Relaxed surfaces of MnSb2O4 (P42/mbc)

Miller indices refer to the conventional cell with roughly a = 8.7 Å, c = 6.0 Å. A slab's termination, or an adsorbate's site, needn't be the most stable one. Unless it was free, the lattice is the bulk crystal's, which may come from another functional.

A (110) slab (8 Mn, 32 O and 16 Sb atoms), relaxed in r2SCAN+U with the first 16 atoms held:
56
Lattice="6.0071 0 0 0 12.3933 0 0 0 28.4078" pbc="T T F"
Sb 3.004 6.273 12.05
Sb 0 12.317 12.05
O 0 2.828 12.617
O 3.004 3.369 12.617
O 1.502 9.295 13.337
O 4.505 9.295 13.337
Sb 3.004 2.154 14.128
Sb 0 4.043 14.128
Sb 0 8.351 14.28
Sb 3.004 10.239 14.28
O 1.502 3.098 15.071
O 4.505 3.098 15.071
O 3.004 9.024 15.79
O 0 9.565 15.79
Sb 0 0.076 16.358
Sb 3.004 6.12 16.358
O 1.502 3.098 7.143
O 4.505 3.098 7.142
Sb 0 2.218 8.043
Sb 3.003 3.979 8.043
O 3.004 2.802 9.623
O 0 3.395 9.623
Sb 3.004 0.023 10.039
Sb 0 6.174 10.039
O 3.004 7.835 10.906
O 0 10.755 10.906
O 1.516 0.843 11.113
O 4.492 0.843 11.112
Mn 1.502 3.098 11.08
Mn 4.505 3.098 11.08
O 1.488 5.354 11.113
O 4.519 5.354 11.112
O 0 7.838 11.066
Mn 1.502 9.295 11.146
Mn 4.505 9.295 11.146
O 3.004 10.751 11.066
O 3.004 1.642 17.342
Mn 1.502 3.098 17.261
Mn 4.505 3.098 17.262
O 0 4.555 17.342
O 1.488 7.039 17.294
O 4.519 7.039 17.296
Mn 1.502 9.295 17.328
Mn 4.505 9.295 17.328
O 1.516 11.55 17.294
O 4.492 11.55 17.296
O 0 1.639 17.502
O 3.004 4.558 17.502
Sb 0 6.219 18.369
Sb 3.004 12.371 18.369
O 0 8.998 18.785
O 3.004 9.592 18.785
Sb 3.003 8.414 20.365
Sb 0 10.176 20.365
O 1.502 9.295 21.265
O 4.505 9.295 21.265

A (201) slab (12 Mn, 48 O and 24 Sb atoms), relaxed in r2SCAN+U with the first 36 atoms held:
84
Lattice="8.7634 0 0 0 14.8708 0 0 0 25.8918" pbc="T T F"
Sb 2.913 1.342 10.68
Sb 1.469 8.777 10.68
O 7.186 6.841 10.786
O 5.959 14.276 10.786
O 1.578 2.555 11.565
O 2.804 9.99 11.565
Sb 7.294 0.618 11.672
Sb 5.851 8.054 11.672
Mn 0 5.911 12.061
Mn 4.382 13.346 12.061
O 3.121 0.206 12.237
O 7.886 3.955 12.194
O 1.26 7.642 12.237
O 5.259 11.39 12.194
Sb 5.959 3.832 12.363
Sb 7.186 11.267 12.363
O 5.959 1.832 12.556
O 7.186 9.267 12.556
O 1.578 4.981 13.335
O 2.804 12.417 13.335
Sb 1.577 2.981 13.529
Sb 2.805 10.417 13.529
O 3.504 2.858 13.698
O 7.503 6.607 13.655
O 0.878 10.294 13.698
O 5.642 14.043 13.655
Mn 4.382 0.902 13.831
Mn 0 8.338 13.831
Sb 2.913 6.195 14.22
Sb 1.469 13.63 14.22
O 5.959 4.259 14.326
O 7.186 11.694 14.326
O 1.578 7.408 15.105
O 2.804 14.843 15.105
Sb 7.294 5.472 15.212
Sb 5.851 12.907 15.212
Sb 0.375 4.345 7.196
Sb 4.006 11.78 7.196
O 1.85 5.531 7.719
O 2.532 12.967 7.719
O 5.486 6.84 8.341
O 7.659 14.275 8.341
O 0.775 2.853 8.369
O 3.607 10.288 8.369
O 7.725 4.948 8.482
O 5.42 12.384 8.482
Mn 8.735 1.018 8.601
Mn 4.41 8.454 8.601
Sb 7.349 6.895 8.749
Sb 5.796 14.33 8.749
Sb 2.714 5.558 9.497
Sb 1.668 12.993 9.497
O 1.585 0.152 9.721
O 2.797 7.587 9.721
O 7.531 1.776 10.138
O 5.614 9.212 10.138
Mn 8.735 3.516 10.3
Mn 4.41 10.952 10.3
O 1.029 5.325 10.367
O 3.353 12.76 10.367
O 5.41 1.488 15.525
O 7.735 8.924 15.525
Mn 4.353 3.297 15.591
Mn 0.028 10.732 15.591
O 3.149 5.037 15.753
O 1.232 12.472 15.753
O 5.966 6.662 16.171
O 7.179 14.097 16.171
Sb 7.096 1.256 16.394
Sb 6.049 8.691 16.394
Sb 1.414 7.354 17.143
Sb 2.968 14.789 17.143
Mn 4.353 5.795 17.29
Mn 0.029 13.23 17.29
O 3.344 1.865 17.411
O 1.037 9.3 17.411
O 5.157 3.961 17.522
O 7.988 11.396 17.522
O 3.277 7.409 17.551
O 1.105 14.844 17.551
O 6.233 1.283 18.172
O 6.912 8.718 18.172
Sb 4.758 2.469 18.696
Sb 8.387 9.904 18.696

A (100) slab (8 Mn, 32 O and 16 Sb atoms), relaxed in r2SCAN+U:
56
Lattice="6.0071 0 0 0 8.7634 0 0 0 33.0342" pbc="T T F"
O 1.496 6.78 6.811
O 4.513 6.807 6.833
Sb 5.997 5.528 6.868
Sb 2.994 7.013 8.049
O 3.004 5.183 8.74
O 0.001 5.307 8.82
Mn 1.499 4.487 9.956
Mn 4.509 4.489 9.957
O 0 3.222 10.815
O 3.004 3.479 11.087
Sb 3.005 1.568 11.387
O 1.49 6.056 11.5
O 4.518 6.055 11.502
Sb 0 7.408 11.507
O 1.503 1.63 12.727
O 4.505 1.632 12.728
Sb 0.001 2.973 12.721
Sb 3.003 6.051 12.827
O 3.005 7.966 13.065
O 0.001 7.607 13.425
Mn 1.502 0.09 14.327
Mn 4.507 0.09 14.327
O 0.001 1.325 15.224
O 3.005 0.956 15.59
Sb 3.005 2.883 15.808
Sb 0.002 5.922 15.888
O 1.505 7.257 15.889
O 4.505 7.256 15.888
Sb 0.002 1.541 17.146
O 1.505 2.875 17.145
O 4.505 2.874 17.146
Sb 3.005 7.264 17.226
O 3.005 5.338 17.444
O 0.001 5.707 17.81
Mn 1.502 4.472 18.707
Mn 4.507 4.472 18.707
O 0.001 3.225 19.609
O 3.005 3.585 19.969
Sb 3.003 1.669 20.207
O 1.503 6.012 20.308
O 4.505 6.013 20.306
Sb 0.001 7.355 20.313
O 1.49 1.674 21.534
O 4.518 1.674 21.532
Sb 0 3.026 21.527
Sb 3.005 5.95 21.647
O 3.004 7.86 21.947
O 0 7.604 22.219
Mn 1.499 0.105 23.079
Mn 4.509 0.107 23.077
O 0.001 0.925 24.214
O 3.004 0.801 24.294
Sb 2.994 2.632 24.985
Sb 5.997 1.146 26.166
O 1.496 2.399 26.223
O 4.513 2.425 26.201

A (111) slab (12 Mn, 48 O and 24 Sb atoms), relaxed in r2SCAN+U:
84
Lattice="10.6246 0 0 3.3964 10.0671 0 0 0 27.596" pbc="T T F"
O 4.183 9.256 7.439
Sb 4.768 2.072 7.914
O 10.179 2.399 8.259
O 6.597 3.58 8.293
O 3.336 0.708 8.406
O 6.186 0.851 8.439
Mn 4.395 7.5 8.385
O 8.961 0.124 8.483
Mn 7.997 2.043 8.471
Sb 11.558 8.405 8.72
Sb 0.313 0.487 8.754
O 4.569 5.593 9.012
Sb 7.393 9.063 9.112
Sb 10.575 4.13 9.23
O 1.848 4.061 9.315
O 2.574 7.621 9.373
O 4.645 2.787 9.924
Sb 5.904 4.481 9.862
O 5.667 8.328 9.933
Mn 2.771 5.723 10.331
O 10.881 8.923 10.526
Mn 6.432 0.752 10.649
O 7.944 2.175 10.571
O 7.976 9.919 10.718
Sb 2.852 2.424 10.965
O 10.39 3.457 11.14
O 11.484 6.232 11.357
Sb 9.454 1.803 11.746
O 3.03 4.157 11.815
Sb 4.885 8.604 11.782
O 4.052 6.785 11.974
Sb 11.299 7.945 12.232
Mn 11.664 4.569 12.665
O 6.499 8.19 12.732
O 6.575 0.682 12.776
O 3.444 1.479 12.76
O 9.381 7.791 12.778
Mn 8.08 9.665 12.756
Sb 8.491 6.015 13.119
O 8.634 2.544 13.403
O 0.95 2.665 13.635
Sb 4.34 5.712 13.659
Sb 6.713 2.252 13.935
O 10.105 5.297 13.958
O 2.419 5.42 14.19
Sb 2.564 1.947 14.475
O 1.673 0.172 14.816
O 7.61 6.482 14.833
O 4.478 7.282 14.819
Mn 6.371 8.364 14.838
Mn 10.015 3.393 14.928
O 7.952 9.839 14.862
Sb 10.38 0.016 15.363
O 7.002 1.177 15.619
O 8.024 3.805 15.778
Sb 12.224 6.159 15.848
Sb 9.565 9.426 15.812
O 10.194 1.73 16.237
O 11.289 4.504 16.454
Sb 8.202 5.537 16.629
Mn 4.622 7.21 16.946
O 6.476 8.107 16.875
O 3.111 5.786 17.022
O 3.573 9.108 17.07
Mn 8.283 2.238 17.262
Sb 5.151 3.48 17.732
O 6.41 5.175 17.671
O 8.783 9.7 17.661
O 8.479 0.34 18.219
O 9.205 3.901 18.278
Sb 11.103 3.831 18.363
Sb 7.057 8.966 18.481
O 6.486 2.368 18.581
Sb 10.74 7.473 18.84
Sb 13.516 9.624 18.875
Mn 3.057 5.918 19.122
O 12.717 7.836 19.108
Mn 6.659 0.461 19.208
O 4.867 7.111 19.155
O 7.717 7.256 19.19
O 4.457 4.382 19.301
O 11.499 5.562 19.335
Sb 6.286 5.891 19.681
O 10.271 8.773 20.155
